Relaxed structures from a DFT study of Fe on Mo's site in Mo (Im-3m)

They can include metastable forms and reference structures, such as a clean host or a free molecule. Learned potentials proposed many of the starting structures, and made any amorphous part.

A periodic cell (FeMo215, net moment 3.2 μB), relaxed in r2SCAN:
216
Lattice="-9.4532 9.4532 9.4532 9.4532 -9.4532 9.4532 9.4532 9.4532 -9.4532" pbc="T T T"
Mo 7.878 7.878 -7.878
Mo 6.302 6.302 -6.302
Mo 9.453 6.303 -6.303
Mo 6.303 9.453 -6.303
Mo 4.727 4.727 -4.727
Mo 7.878 4.729 -4.729
Mo 11.028 4.729 -4.729
Mo 4.729 7.878 -4.729
Mo 7.879 7.879 -4.728
Mo 4.729 11.028 -4.729
Mo 3.151 3.151 -3.151
Mo 6.3 3.15 -3.15
Mo 9.453 3.151 -3.151
Mo 12.606 3.15 -3.15
Mo 3.15 6.3 -3.15
Mo 6.303 6.303 -3.153
Mo 9.453 6.303 -3.152
Mo 3.151 9.453 -3.151
Mo 6.303 9.453 -3.152
Mo 3.15 12.606 -3.15
Mo 1.575 1.575 -1.575
Mo 4.725 1.574 -1.574
Mo 7.877 1.575 -1.575
Mo 11.029 1.575 -1.575
Mo 14.181 1.574 -1.574
Mo 1.574 4.725 -1.574
Mo 4.724 4.724 -1.575
Mo 7.877 4.727 -1.576
Mo 11.029 4.727 -1.576
Mo 1.575 7.877 -1.575
Mo 4.727 7.877 -1.576
Mo 7.878 7.878 -1.576
Mo 1.575 11.029 -1.575
Mo 4.727 11.029 -1.576
Mo 1.574 14.181 -1.574
Fe 0 0 0
Mo 3.115 0 0
Mo 6.291 0 0
Mo 9.453 0 0
Mo 12.615 0 0
Mo 15.791 0 0
Mo 0 3.115 0
Mo 3.15 3.15 0
Mo 6.301 3.15 0
Mo 9.453 3.151 0
Mo 12.605 3.15 0
Mo 0 6.291 0
Mo 3.15 6.301 0
Mo 6.302 6.302 0
Mo 9.453 6.302 0
Mo 0 9.453 0
Mo 3.151 9.453 0
Mo 6.302 9.453 0
Mo 0 12.615 0
Mo 3.15 12.605 0
Mo 0 15.791 0
Mo 1.575 -1.575 1.575
Mo 4.725 -1.574 1.574
Mo 7.877 -1.575 1.575
Mo 11.029 -1.575 1.575
Mo 14.181 -1.574 1.574
Mo -1.575 1.575 1.575
Mo 1.575 1.575 1.575
Mo 4.725 1.574 1.574
Mo 7.877 1.575 1.575
Mo 11.029 1.575 1.575
Mo 14.181 1.574 1.574
Mo -1.574 4.725 1.574
Mo 1.574 4.725 1.574
Mo 4.724 4.724 1.575
Mo 7.877 4.727 1.576
Mo 11.029 4.727 1.576
Mo -1.575 7.877 1.575
Mo 1.575 7.877 1.575
Mo 4.727 7.877 1.576
Mo 7.878 7.878 1.576
Mo -1.575 11.029 1.575
Mo 1.575 11.029 1.575
Mo 4.727 11.029 1.576
Mo -1.574 14.181 1.574
Mo 1.574 14.181 1.574
Mo 0 0 3.115
Mo 3.15 0 3.15
Mo 0 3.15 3.15
Mo 3.151 -3.151 3.151
Mo 6.3 -3.15 3.15
Mo 9.453 -3.151 3.151
Mo 12.606 -3.15 3.15
Mo 6.301 0 3.15
Mo 9.453 0 3.151
Mo 12.605 0 3.15
Mo -3.151 3.151 3.151
Mo 3.151 3.151 3.151
Mo 6.3 3.15 3.15
Mo 9.453 3.151 3.151
Mo 12.606 3.15 3.15
Mo -3.15 6.3 3.15
Mo 0 6.301 3.15
Mo 3.15 6.3 3.15
Mo 6.303 6.303 3.153
Mo 9.453 6.303 3.152
Mo -3.151 9.453 3.151
Mo 0 9.453 3.151
Mo 3.151 9.453 3.151
Mo 6.303 9.453 3.152
Mo -3.15 12.606 3.15
Mo 0 12.605 3.15
Mo 3.15 12.606 3.15
Mo 4.727 -4.727 4.727
Mo 7.878 -4.729 4.729
Mo 11.028 -4.729 4.729
Mo 1.574 -1.574 4.725
Mo 4.724 -1.575 4.724
Mo 7.877 -1.576 4.727
Mo 11.029 -1.576 4.727
Mo -1.574 1.574 4.725
Mo 1.574 1.574 4.725
Mo 4.724 1.575 4.724
Mo 7.877 1.576 4.727
Mo 11.029 1.576 4.727
Mo -4.727 4.727 4.727
Mo -1.575 4.724 4.724
Mo 1.575 4.724 4.724
Mo 4.727 4.727 4.727
Mo 7.878 4.729 4.729
Mo 11.028 4.729 4.729
Mo -4.729 7.878 4.729
Mo -1.576 7.877 4.727
Mo 1.576 7.877 4.727
Mo 4.729 7.878 4.729
Mo 7.879 7.879 4.728
Mo -4.729 11.028 4.729
Mo -1.576 11.029 4.727
Mo 1.576 11.029 4.727
Mo 4.729 11.028 4.729
Mo 6.302 -6.302 6.302
Mo 9.453 -6.303 6.303
Mo 3.15 -3.15 6.3
Mo 6.303 -3.153 6.303
Mo 9.453 -3.152 6.303
Mo 0 0 6.291
Mo 3.15 0 6.301
Mo 6.302 0 6.302
Mo 9.453 0 6.302
Mo -3.15 3.15 6.3
Mo 0 3.15 6.301
Mo 3.15 3.15 6.3
Mo 6.303 3.153 6.303
Mo 9.453 3.152 6.303
Mo -6.302 6.302 6.302
Mo -3.153 6.303 6.303
Mo 0 6.302 6.302
Mo 3.153 6.303 6.303
Mo 6.302 6.302 6.302
Mo 9.453 6.303 6.303
Mo -6.303 9.453 6.303
Mo -3.152 9.453 6.303
Mo 0 9.453 6.302
Mo 3.152 9.453 6.303
Mo 6.303 9.453 6.303
Mo 7.878 -7.878 7.878
Mo 4.729 -4.729 7.878
Mo 7.879 -4.728 7.879
Mo 1.575 -1.575 7.877
Mo 4.727 -1.576 7.877
Mo 7.878 -1.576 7.878
Mo -1.575 1.575 7.877
Mo 1.575 1.575 7.877
Mo 4.727 1.576 7.877
Mo 7.878 1.576 7.878
Mo -4.729 4.729 7.878
Mo -1.576 4.727 7.877
Mo 1.576 4.727 7.877
Mo 4.729 4.729 7.878
Mo 7.879 4.728 7.879
Mo -7.878 7.878 7.878
Mo -4.728 7.879 7.879
Mo -1.576 7.878 7.878
Mo 1.576 7.878 7.878
Mo 4.728 7.879 7.879
Mo 7.878 7.878 7.878
Mo 6.303 -6.303 9.453
Mo 3.151 -3.151 9.453
Mo 6.303 -3.152 9.453
Mo 0 0 9.453
Mo 3.151 0 9.453
Mo 6.302 0 9.453
Mo -3.151 3.151 9.453
Mo 0 3.151 9.453
Mo 3.151 3.151 9.453
Mo 6.303 3.152 9.453
Mo -6.303 6.303 9.453
Mo -3.152 6.303 9.453
Mo 0 6.302 9.453
Mo 3.152 6.303 9.453
Mo 6.303 6.303 9.453
Mo 4.729 -4.729 11.028
Mo 1.575 -1.575 11.029
Mo 4.727 -1.576 11.029
Mo -1.575 1.575 11.029
Mo 1.575 1.575 11.029
Mo 4.727 1.576 11.029
Mo -4.729 4.729 11.028
Mo -1.576 4.727 11.029
Mo 1.576 4.727 11.029
Mo 4.729 4.729 11.028
Mo 3.15 -3.15 12.606
Mo 0 0 12.615
Mo 3.15 0 12.605
Mo -3.15 3.15 12.606
Mo 0 3.15 12.605
Mo 3.15 3.15 12.606
Mo 1.574 -1.574 14.181
Mo -1.574 1.574 14.181
Mo 1.574 1.574 14.181
Mo 0 0 15.791
